Relaxed structures from a DFT study of these cases:
- an O vacancy with added F near the interface of amorphous HfO2 on amorphous InGaZnO4
- an O vacancy near the interface of amorphous HfO2 on amorphous InGaZnO4

They can include metastable forms and reference structures, such as a clean host or a free molecule. Learned potentials proposed many of the starting structures, and made any amorphous part.

A periodic cell (FGa20Hf40In20O159Zn20, net moment 1 μB), relaxed in r2SCAN:
260
Lattice="11 0 0 0 11 0 0 0 26.3517" pbc="T T T"
O 7.891 1.053 0.044
O 6.059 8.393 0.098
In 1.729 9.311 0.236
O 4.37 5.705 0.428
O 5.188 0.08 0.457
Ga 0.854 4.338 0.714
O 3.443 8.263 0.664
In 9.55 2.149 0.911
O 10.358 5.585 0.857
Zn 5.236 2.024 0.998
O 0.222 7.949 1.114
O 7.626 9.787 1.523
Zn 6.977 7.493 1.593
O 7.177 5.424 1.689
In 4.847 9.564 1.82
O 0.741 10.29 1.837
In 1.878 1.039 1.909
In 9.694 9.559 1.861
O 0.732 2.831 1.968
O 1.835 5.361 1.981
Zn 7.27 0.599 2.073
O 3.652 2.153 2.184
Ga 8.993 5.513 2.225
In 3.646 6.59 2.213
O 6.633 2.42 2.336
O 8.791 7.463 2.283
Ga 0.665 6.775 2.48
O 9.263 0.843 2.647
O 9.226 3.662 2.636
O 5.363 7.748 2.783
O 3.2 10.443 2.818
Zn 2.956 3.771 2.901
Zn 6.21 4.2 2.931
O 2.001 7.827 3.13
O 5.844 10.856 3.395
O 4.51 4.882 3.451
O 10.458 5.935 3.628
Ga 1.618 9.614 3.58
Zn 4.229 0.934 3.703
In 0.104 3.847 3.787
Zn 8.163 2.443 3.852
O 10.347 9.284 3.922
O 1.223 0.609 4.086
O 7.672 5.993 4.507
In 9.13 7.604 4.516
In 10.191 0.369 4.602
O 1.993 4.002 4.582
In 5.793 7.192 4.76
Ga 6.833 10.383 4.846
O 6.766 3.288 4.988
O 3.678 6.808 4.959
O 7.301 8.657 4.986
O 8.163 0.685 5.222
O 10.194 2.629 5.184
O 3.735 1.738 5.373
O 2.08 9.431 5.44
In 3.67 4.785 5.552
Ga 7.278 4.814 5.867
Zn 5.422 2.177 6.045
In 2.026 0.624 6.081
Ga 3.01 8.004 6.135
O 5.97 0.085 6.337
O 5.659 5.606 6.322
O 9.927 7.524 6.475
O 10.964 10.738 6.5
O 4.769 8.454 6.737
Zn 0.398 8.803 6.769
Ga 10.638 3.053 6.929
Ga 7.727 0.975 7.083
O 0.079 4.768 7.413
O 8.345 4.904 7.373
O 1.835 7.445 7.423
Ga 4.88 10.132 7.481
O 1.002 1.921 7.598
O 3.295 4.474 7.583
Ga 9.773 6.102 7.584
O 6.455 2.269 7.673
Zn 5.598 6.947 7.742
O 3.151 10.748 7.711
O 9.194 2.165 7.751
Zn 1.751 5.6 8.045
O 8.447 10.586 8.069
In 10.388 0.395 8.443
O 7.212 7.231 8.757
In 7.809 3.477 8.886
O 0.6 9.54 8.851
Zn 2.054 2.224 9.138
O 5.737 10.4 9.072
Ga 2.381 10.004 9.245
Ga 4.185 4.525 9.277
O 4.535 6.419 9.268
O 10.264 6.669 9.34
In 7.565 9.172 9.273
Zn 5.492 1.384 9.407
O 3.936 2.667 9.578
O 3.655 8.913 9.984
O 6.092 4.446 10.084
O 2.384 5.4 10.069
Ga 10.92 8.32 10.072
O 7.196 1.925 10.185
O 2.183 0.448 10.316
O 10.08 0.933 10.422
Ga 3.17 7.154 10.482
O 9.022 3.972 10.559
In 6.313 6.564 10.622
O 9.293 9.011 10.618
Ga 9.621 5.694 10.783
O 1.336 2.705 10.921
O 1.418 7.892 11.096
O 6.493 8.762 11.131
Ga 4.932 9.861 11.089
In 8.259 0.606 11.307
O 5.095 0.698 11.332
Ga 1.65 4.372 11.528
Zn 0.639 0.607 11.55
In 3.398 1.848 11.589
Zn 6.684 3.269 11.606
O 8.185 6.398 11.7
O 0.004 5.198 11.903
O 4.513 6.767 11.884
O 3.466 3.985 12.13
In 9.788 3.195 12.407
In 8.609 8.46 12.546
O 0.288 9.956 12.581
O 7.816 2.191 12.841
O 4.246 9.435 12.784
Ga 1.099 8.342 12.95
Ga 3.777 5.524 13.002
O 8.105 10.526 13.034
O 10.748 1.572 13.207
F 6.159 4.519 13.164
O 2.647 1.03 13.339
O 2.18 6.597 13.427
O 10.479 7.45 13.367
Zn 5.549 8.27 13.472
O 1.216 3.912 13.604
Zn 7.898 5.88 13.777
O 7.261 7.675 13.88
Zn 10.221 10.729 13.929
O 9.432 4.575 13.975
Hf 0.254 5.684 14.128
Zn 3.313 10.344 14.15
Hf 1.407 2.119 14.463
Hf 7.388 0.969 14.605
O 1.867 8.799 14.712
O 4.281 5.579 14.765
O 5.615 2.273 15.049
O 4.745 8.268 15.331
Hf 5.641 4.244 15.396
Hf 3.029 7.213 15.382
O 8.926 10.872 15.395
O 0.64 0.306 15.505
O 7.352 5.148 15.566
O 8.408 2.35 15.685
O 6.062 10.853 15.719
O 1.647 5.709 15.826
O 2.856 2.629 15.855
O 0.066 2.791 15.937
O 10.184 5.998 15.887
O 3.309 10.746 16.051
Hf 9.189 4.241 16.183
Hf 4.498 1.275 16.523
Hf 9.969 1.147 16.557
Hf 1.283 9.771 16.733
Hf 5.872 9.065 16.806
O 7.517 8.015 16.938
O 10.79 8.266 17.114
O 2.393 7.904 17.182
O 5.394 4.301 17.323
Hf 0.556 6.411 17.437
Hf 1.749 3.359 17.492
O 10.866 4.35 17.65
O 10.484 10.615 17.81
O 8.282 4.643 17.92
O 5.075 7.428 17.898
O 5.834 1.487 18.028
Hf 9.035 8.756 18.147
Hf 6.739 6.132 18.177
O 9.31 1.983 18.283
O 3.457 2.299 18.268
O 2.229 10.306 18.357
O 2.087 5.167 18.543
O 5.091 9.943 18.527
O 7.929 10.396 18.52
O 1.007 2.008 18.683
Hf 3.532 8.533 19.037
Hf 5.211 3.228 19.155
O 8.103 7.206 19.228
Hf 9.81 3.771 19.298
O 10.565 6.168 19.308
Hf 9.676 0.418 19.642
Hf 6.304 0.268 19.749
Hf 2.55 0.866 19.701
O 5.814 5.313 19.7
O 1.653 7.802 19.709
O 9.973 9.017 19.958
O 6.835 2.517 20.164
O 4.553 1.286 20.372
Hf 1.367 5.794 20.371
O 8.597 4.774 20.5
O 0.516 0.192 20.617
O 2.998 9.949 20.618
O 0.39 4.063 20.714
O 4.258 7.609 20.658
O 9.684 2.206 20.751
O 4.156 3.836 20.787
O 8.105 0.168 20.9
Hf 9.245 6.661 20.93
Hf 0.775 9.146 21.06
O 2.26 2.025 21.392
O 5.983 9.931 21.439
Hf 4.659 5.727 21.595
O 0.142 7.034 21.749
Hf 7.534 3.547 21.752
Hf 0.367 2.257 21.88
O 7.918 7.825 21.866
O 2.534 5.939 21.978
Hf 4.121 2.344 22.328
O 6.501 5.208 22.276
Hf 4.179 9.233 22.265
Hf 7.898 9.779 22.388
O 2.078 8.694 22.601
O 10.082 9.557 22.558
O 4.024 0.232 22.839
O 8.937 5.603 22.835
O 6.157 2.429 22.872
O 5.084 7.385 23.086
O 4.141 4.296 23.208
O 8.721 2.881 23.255
O 0.597 0.822 23.441
O 0.407 3.41 23.519
Hf 1.521 6.968 23.458
Hf 7.237 6.723 23.564
O 8.513 0.111 23.996
O 7.243 8.767 24.103
O 3.258 2.127 24.296
Hf 9.677 4.422 24.357
Hf 10.393 10.417 24.376
O 3.965 9.268 24.504
O 6.118 0.311 24.559
Hf 7.312 1.992 24.58
O 0.081 6.023 24.588
O 2.943 6.34 24.695
Hf 4.12 0.244 24.872
O 5.886 5.836 24.883
O 0.609 8.624 24.879
Hf 1.193 2.059 25
Hf 3.985 4.344 25.178
O 8.487 6.354 25.232
Hf 4.576 7.415 25.321
O 8.209 3.621 25.593
O 5.553 3.061 25.725
Hf 7.262 10.023 25.786
O 10.794 0.793 25.913
O 10.724 3.327 25.914
Hf 10.148 7.273 25.868
O 9.294 9.248 25.895
O 2.239 3.693 25.999
O 2.376 0.384 26.102
Zn 6.812 4.811 26.258

A periodic cell (FGa20Hf40In20O159Zn20, charge +1), relaxed in r2SCAN:
260
Lattice="11 0 0 0 11 0 0 0 26.3517" pbc="T T T"
O 7.897 1.042 0.038
O 6.068 8.403 0.084
In 1.726 9.335 0.227
O 4.373 5.723 0.438
O 5.19 0.093 0.468
Ga 0.871 4.353 0.722
O 3.439 8.282 0.672
In 9.536 2.168 0.897
O 10.382 5.614 0.878
Zn 5.234 2.035 0.995
O 0.214 7.982 1.113
O 7.635 9.783 1.521
Zn 6.988 7.513 1.585
O 7.186 5.438 1.685
In 4.843 9.576 1.821
O 0.747 10.309 1.846
In 1.888 1.053 1.918
In 9.701 9.575 1.858
O 0.763 2.854 1.988
O 1.845 5.378 1.991
Zn 7.266 0.599 2.054
O 3.665 2.162 2.199
Ga 8.999 5.525 2.228
In 3.641 6.61 2.216
O 6.641 2.429 2.332
O 8.795 7.471 2.299
Ga 0.653 6.785 2.466
O 9.256 0.867 2.649
O 9.235 3.676 2.638
O 5.37 7.758 2.776
O 3.205 10.453 2.834
Zn 2.949 3.784 2.892
Zn 6.2 4.212 2.891
O 1.987 7.836 3.135
O 5.854 10.866 3.394
O 4.517 4.884 3.457
O 10.464 5.946 3.638
Ga 1.618 9.623 3.578
Zn 4.239 0.943 3.709
Zn 8.156 2.449 3.831
In 0.108 3.862 3.791
O 10.343 9.301 3.926
O 1.227 0.62 4.098
O 7.681 5.995 4.518
In 9.137 7.612 4.516
In 10.194 0.384 4.597
O 2 4.01 4.588
In 5.805 7.189 4.744
Ga 6.844 10.384 4.838
O 3.691 6.823 4.943
O 6.778 3.275 5.004
O 7.303 8.657 4.992
O 8.173 0.68 5.23
O 10.2 2.639 5.187
O 3.741 1.738 5.384
O 2.079 9.437 5.444
In 3.673 4.801 5.537
Ga 7.278 4.81 5.866
Zn 5.433 2.17 6.043
In 2.031 0.625 6.084
Ga 3.017 8.009 6.124
O 5.974 0.089 6.325
O 5.658 5.604 6.311
O 9.927 7.523 6.481
O 10.966 10.739 6.497
O 4.769 8.463 6.732
Zn 0.406 8.801 6.757
Ga 10.637 3.048 6.931
Ga 7.724 0.971 7.084
O 0.073 4.763 7.415
O 8.339 4.9 7.379
O 1.839 7.43 7.401
Ga 4.884 10.14 7.472
O 1.002 1.92 7.598
O 3.302 4.458 7.56
Ga 9.769 6.098 7.583
O 6.455 2.263 7.679
Zn 5.599 6.952 7.724
O 3.155 10.75 7.718
O 9.194 2.163 7.756
Zn 1.756 5.587 8.021
O 8.449 10.586 8.068
In 10.392 0.382 8.433
O 7.201 7.234 8.748
O 0.614 9.532 8.836
In 7.801 3.466 8.883
O 5.75 10.407 9.049
Zn 2.043 2.23 9.143
O 4.515 6.425 9.226
Ga 4.19 4.53 9.255
O 10.243 6.658 9.341
In 7.549 9.177 9.254
Ga 2.391 10.013 9.257
Zn 5.475 1.37 9.433
O 3.929 2.678 9.587
O 2.373 5.395 10.034
Ga 10.914 8.314 10.048
O 3.65 8.927 10.027
O 6.094 4.466 10.052
O 7.175 1.93 10.198
O 2.155 0.459 10.313
O 10.087 0.916 10.403
Ga 3.157 7.147 10.456
O 8.972 3.973 10.595
In 6.287 6.589 10.618
O 9.289 9.013 10.576
Ga 9.593 5.695 10.793
O 1.313 2.719 10.913
O 1.403 7.886 11.076
O 6.506 8.77 11.11
Ga 4.934 9.829 11.158
O 5.041 0.673 11.326
In 8.29 0.675 11.331
Ga 1.643 4.39 11.502
Zn 0.628 0.587 11.565
In 3.373 1.863 11.597
Zn 6.75 3.344 11.599
O 8.161 6.414 11.695
O 4.479 6.752 11.82
O 10.995 5.195 11.889
O 3.418 3.993 12.155
In 9.832 3.227 12.442
In 8.613 8.482 12.504
O 0.23 9.924 12.569
O 7.824 2.226 12.849
Ga 1.08 8.322 12.938
O 4.324 9.43 12.88
Ga 3.785 5.547 12.99
O 8.033 10.537 12.989
F 6.133 4.54 13.142
O 10.716 1.542 13.188
O 2.594 1.017 13.322
O 2.174 6.595 13.405
O 10.466 7.433 13.353
O 1.142 3.878 13.62
Zn 5.653 8.425 13.727
Zn 7.911 5.915 13.808
O 7.341 7.723 13.911
Zn 10.194 10.711 13.94
O 9.424 4.599 13.98
Hf 0.268 5.689 14.143
Zn 3.287 10.359 14.164
Hf 1.371 2.094 14.49
Hf 7.326 0.98 14.59
O 4.301 5.62 14.748
O 1.876 8.81 14.681
O 5.56 2.277 15.054
Hf 5.622 4.252 15.4
Hf 3.063 7.258 15.376
O 8.851 10.864 15.358
O 0.561 0.288 15.5
O 4.782 8.296 15.489
O 7.348 5.12 15.552
O 8.349 2.345 15.69
O 6.003 10.853 15.715
O 1.666 5.748 15.811
O 2.808 2.623 15.87
O 0.001 2.771 15.941
O 10.196 5.977 15.901
O 3.196 10.786 16.056
Hf 9.184 4.232 16.182
Hf 9.884 1.135 16.542
Hf 4.475 1.244 16.54
Hf 1.267 9.765 16.726
O 7.547 7.819 16.925
Hf 6.016 9.126 16.99
O 10.794 8.248 17.1
O 2.412 7.911 17.182
O 5.384 4.351 17.328
Hf 0.575 6.401 17.436
Hf 1.728 3.322 17.525
O 10.867 4.332 17.67
O 10.343 10.584 17.782
O 8.287 4.618 17.929
O 5.85 1.535 18.014
O 5.159 7.527 18.041
Hf 9.013 8.686 18.13
Hf 6.766 6.129 18.176
O 9.271 1.939 18.301
O 3.442 2.284 18.284
O 7.554 10.104 18.276
O 2.109 10.293 18.394
O 2.094 5.143 18.544
O 4.908 10.08 18.502
O 0.964 1.961 18.706
Hf 3.527 8.546 19.046
Hf 5.212 3.254 19.162
Hf 9.797 3.726 19.299
O 10.577 6.189 19.312
O 8.126 7.18 19.271
Hf 6.285 0.287 19.695
Hf 9.835 0.403 19.659
Hf 2.573 0.844 19.721
O 5.818 5.31 19.719
O 1.667 7.786 19.712
O 9.995 9.104 19.909
O 6.831 2.526 20.177
O 4.565 1.296 20.381
Hf 1.372 5.784 20.366
O 8.616 4.745 20.515
O 3.003 9.946 20.628
O 8.139 0.07 20.692
O 0.588 0.195 20.676
O 0.381 4.065 20.713
O 4.257 7.629 20.689
O 9.724 2.168 20.771
O 4.154 3.847 20.794
Hf 9.255 6.625 20.953
Hf 0.799 9.126 21.062
O 2.278 2.045 21.385
O 5.997 9.965 21.433
Hf 4.66 5.741 21.593
Hf 7.506 3.572 21.765
O 0.147 7.05 21.75
Hf 0.395 2.279 21.898
O 7.943 7.835 21.861
O 2.532 5.935 21.98
Hf 4.125 2.355 22.333
O 6.503 5.239 22.287
Hf 4.195 9.24 22.274
Hf 7.912 9.792 22.332
O 10.097 9.585 22.531
O 2.095 8.691 22.607
O 4.026 0.241 22.844
O 6.157 2.433 22.885
O 8.939 5.619 22.853
O 5.098 7.408 23.106
O 4.152 4.306 23.213
O 8.71 2.914 23.257
O 0.616 0.841 23.456
O 0.412 3.43 23.536
Hf 1.53 6.968 23.459
Hf 7.239 6.753 23.573
O 8.517 0.148 23.941
O 7.27 8.8 24.073
O 3.264 2.139 24.303
Hf 9.687 4.428 24.365
Hf 10.388 10.44 24.356
O 3.961 9.28 24.518
O 6.12 0.319 24.568
Hf 7.318 1.995 24.58
O 0.083 6.036 24.592
O 2.947 6.343 24.699
Hf 4.124 0.256 24.875
O 5.891 5.847 24.89
O 0.608 8.642 24.873
Hf 1.204 2.069 25.019
Hf 3.998 4.354 25.182
O 8.485 6.367 25.25
Hf 4.572 7.422 25.329
O 8.237 3.608 25.623
O 5.568 3.074 25.731
Hf 7.265 10.025 25.773
O 10.788 0.807 25.913
O 10.741 3.345 25.932
Hf 10.152 7.295 25.862
O 9.294 9.269 25.878
O 2.257 3.7 26.016
O 2.38 0.405 26.116
Zn 6.84 4.825 26.247

A periodic cell (FGa20Hf40In20O159Zn20, charge +1), relaxed in r2SCAN:
260
Lattice="11 0 0 0 11 0 0 0 26.3517" pbc="T T T"
O 7.893 1.045 0.012
O 6.077 8.403 0.08
In 1.726 9.341 0.238
O 4.376 5.726 0.439
O 5.187 0.083 0.451
Ga 0.851 4.373 0.714
O 3.447 8.289 0.674
O 10.345 5.614 0.846
In 9.486 2.204 0.906
Zn 5.24 2.029 0.996
O 0.223 7.986 1.112
O 7.627 9.808 1.516
Zn 7.005 7.546 1.601
O 7.186 5.467 1.722
In 4.846 9.594 1.837
O 0.742 10.321 1.843
In 1.869 1.07 1.929
In 9.696 9.612 1.881
O 0.782 2.89 1.99
O 1.842 5.42 1.953
Zn 7.271 0.606 2.093
O 3.665 2.166 2.179
Ga 9.004 5.552 2.244
In 3.656 6.625 2.233
O 6.678 2.443 2.273
O 8.816 7.509 2.295
Ga 0.673 6.815 2.479
O 9.245 3.694 2.645
O 9.267 0.871 2.653
Zn 2.939 3.795 2.849
O 5.384 7.783 2.776
O 3.198 10.472 2.82
Zn 6.235 4.203 2.948
O 1.997 7.868 3.146
O 4.511 4.892 3.413
O 5.856 10.887 3.427
O 10.476 5.968 3.627
Ga 1.612 9.653 3.594
Zn 4.225 0.952 3.705
In 0.118 3.883 3.8
Zn 8.192 2.457 3.858
O 10.371 9.331 3.946
O 1.223 0.643 4.101
O 7.725 6.04 4.535
In 9.167 7.644 4.541
O 2.018 4.053 4.554
In 10.199 0.405 4.654
In 5.85 7.24 4.746
O 6.758 3.366 4.895
O 3.725 6.867 4.917
Ga 6.855 10.438 4.888
O 7.338 8.712 4.981
O 10.217 2.658 5.191
O 8.176 0.75 5.252
O 3.744 1.755 5.37
O 2.121 9.492 5.444
In 3.715 4.837 5.475
Ga 7.306 4.828 5.875
Zn 5.437 2.202 6.005
In 2.041 0.654 6.103
Ga 3.049 8.051 6.106
O 5.694 5.656 6.288
O 5.995 0.127 6.38
O 9.966 7.557 6.499
O 0.003 10.784 6.553
O 4.798 8.513 6.704
Zn 0.423 8.858 6.784
Ga 10.664 3.081 6.938
Ga 7.753 1.038 7.161
O 0.13 4.807 7.341
O 8.403 4.883 7.354
O 1.862 7.498 7.387
O 6.507 2.406 7.545
O 3.345 4.478 7.482
Ga 4.902 10.164 7.505
O 1.036 1.956 7.61
Ga 9.792 6.107 7.572
Zn 5.696 7.024 7.69
O 9.262 2.19 7.784
O 3.185 10.813 7.762
Zn 1.803 5.633 7.938
O 8.53 10.564 7.982
In 10.381 0.455 8.536
O 7.304 7.284 8.7
In 7.791 3.498 8.947
O 0.646 9.606 8.913
Zn 2.122 2.258 9.111
Ga 4.331 4.569 9.086
O 5.768 10.372 9.092
O 4.565 6.538 9.163
In 7.632 9.227 9.243
O 10.308 6.609 9.341
Ga 2.425 10.086 9.299
Zn 5.523 1.437 9.459
O 3.965 2.701 9.565
O 6.122 4.543 9.707
O 7.387 1.625 9.77
O 2.462 5.493 9.886
Ga 10.988 8.261 10.02
O 3.671 8.996 10.07
O 2.17 0.523 10.397
Ga 3.258 7.193 10.425
O 9.136 3.912 10.546
In 6.353 6.523 10.525
O 9.36 8.932 10.545
O 10.097 0.996 10.588
O 1.27 2.886 10.788
Ga 9.653 5.656 10.804
O 1.465 7.856 11.069
O 6.608 8.718 11.109
Ga 5.058 9.845 11.102
O 5.163 0.697 11.331
Ga 1.812 4.54 11.31
In 8.096 0.943 11.467
Zn 0.652 0.279 11.604
In 3.488 1.888 11.619
O 8.144 6.213 11.709
O 0.145 5.192 11.828
O 4.561 6.723 11.794
In 10.449 2.966 11.918
O 3.435 3.991 12.054
In 8.581 8.382 12.388
O 0.182 9.761 12.645
O 4.445 9.443 12.835
Ga 1.081 8.169 12.931
O 7.638 2.277 13.041
Zn 7.87 4.292 13.038
Ga 3.985 5.448 12.958
O 8.066 10.572 12.978
F 5.878 4.528 13.136
O 10.773 1.396 13.209
O 2.652 0.989 13.302
O 10.459 7.28 13.309
O 2.232 6.477 13.361
O 1.246 3.72 13.62
Zn 5.703 8.415 13.728
O 9.642 4.234 13.859
Zn 10.023 10.638 13.882
Hf 0.274 5.511 14.025
O 7.449 7.874 13.977
Zn 3.327 10.301 14.071
Hf 1.351 1.972 14.492
Hf 7.26 0.95 14.607
O 1.93 8.712 14.622
O 4.233 5.455 14.801
O 5.497 2.231 15.162
O 7.466 4.963 15.211
Zn 8.34 6.876 15.279
Hf 3.052 7.114 15.316
Hf 5.669 4.197 15.413
O 8.762 10.79 15.402
O 4.798 8.133 15.457
O 0.46 0.152 15.572
O 5.904 10.782 15.715
O 8.287 2.258 15.771
O 1.545 5.705 15.762
O 10.039 5.997 15.766
O 2.755 2.48 15.937
O 10.986 2.645 15.978
O 3.16 10.672 15.978
Hf 9.227 4.077 16.099
Hf 9.819 1.029 16.574
Hf 4.417 1.147 16.594
Hf 1.386 9.675 16.614
O 7.587 7.752 16.868
Hf 5.955 9.09 16.97
O 2.406 7.813 17.144
O 10.74 8.265 17.102
O 5.492 4.386 17.351
Hf 0.541 6.407 17.398
Hf 1.67 3.263 17.523
O 10.849 4.367 17.544
O 8.288 4.719 17.782
O 5.824 1.517 18.026
O 10.034 10.597 17.991
O 5.168 7.523 18.08
Hf 8.993 8.721 18.231
O 9.289 2.106 18.281
O 3.397 2.26 18.323
Hf 6.71 6.091 18.309
O 7.36 9.967 18.296
O 2.017 10.297 18.344
O 4.767 10.114 18.378
O 2.053 5.123 18.502
O 0.894 1.951 18.765
Hf 3.484 8.526 19.05
Hf 5.173 3.217 19.189
Hf 9.777 3.919 19.26
O 10.539 6.097 19.273
O 8.033 7.214 19.298
Hf 6.241 0.255 19.684
Hf 9.805 0.675 19.703
Hf 2.516 0.82 19.739
O 1.624 7.771 19.668
O 5.736 5.276 19.785
O 9.967 8.738 20.01
O 6.801 2.516 20.185
O 4.53 1.266 20.379
O 8.495 4.851 20.425
Hf 1.391 5.795 20.352
O 8.157 0.047 20.623
O 2.969 9.93 20.596
O 0.506 0.171 20.668
O 0.385 4.098 20.689
O 4.216 7.616 20.684
O 9.614 2.375 20.843
O 4.1 3.81 20.81
Hf 9.257 6.714 20.936
Hf 0.735 9.105 21.074
O 2.235 2.016 21.407
O 5.983 9.961 21.402
Hf 4.643 5.707 21.639
Hf 7.571 3.568 21.759
O 0.172 7.006 21.753
Hf 0.374 2.383 21.937
O 7.908 7.84 21.878
O 2.526 5.914 21.982
Hf 4.122 2.333 22.338
O 6.5 5.206 22.307
Hf 4.168 9.218 22.272
Hf 7.893 9.797 22.342
O 10.084 9.566 22.529
O 2.079 8.68 22.588
O 4.011 0.217 22.832
O 8.943 5.591 22.807
O 6.166 2.442 22.852
O 5.086 7.394 23.092
O 4.145 4.291 23.225
O 8.7 2.935 23.329
O 0.556 0.891 23.447
Hf 1.525 6.957 23.465
O 0.429 3.498 23.55
Hf 7.232 6.736 23.559
O 8.501 0.14 23.915
O 7.239 8.807 24.063
O 3.248 2.119 24.292
Hf 9.65 4.479 24.417
Hf 10.366 10.457 24.364
O 3.951 9.266 24.503
O 6.102 0.341 24.553
Hf 7.271 2.04 24.607
O 0.08 6.059 24.606
O 2.953 6.336 24.695
Hf 4.109 0.245 24.871
O 5.893 5.854 24.898
O 0.603 8.66 24.875
Hf 1.189 2.063 25.031
Hf 3.98 4.364 25.194
O 8.502 6.357 25.206
Hf 4.577 7.426 25.343
O 5.553 3.072 25.716
O 8.209 3.638 25.683
Hf 7.247 10.043 25.769
O 10.778 0.801 25.917
O 10.724 3.337 25.93
Hf 10.146 7.324 25.871
O 9.275 9.277 25.868
O 2.24 3.706 26.009
O 2.369 0.41 26.108
Zn 6.799 4.848 26.299
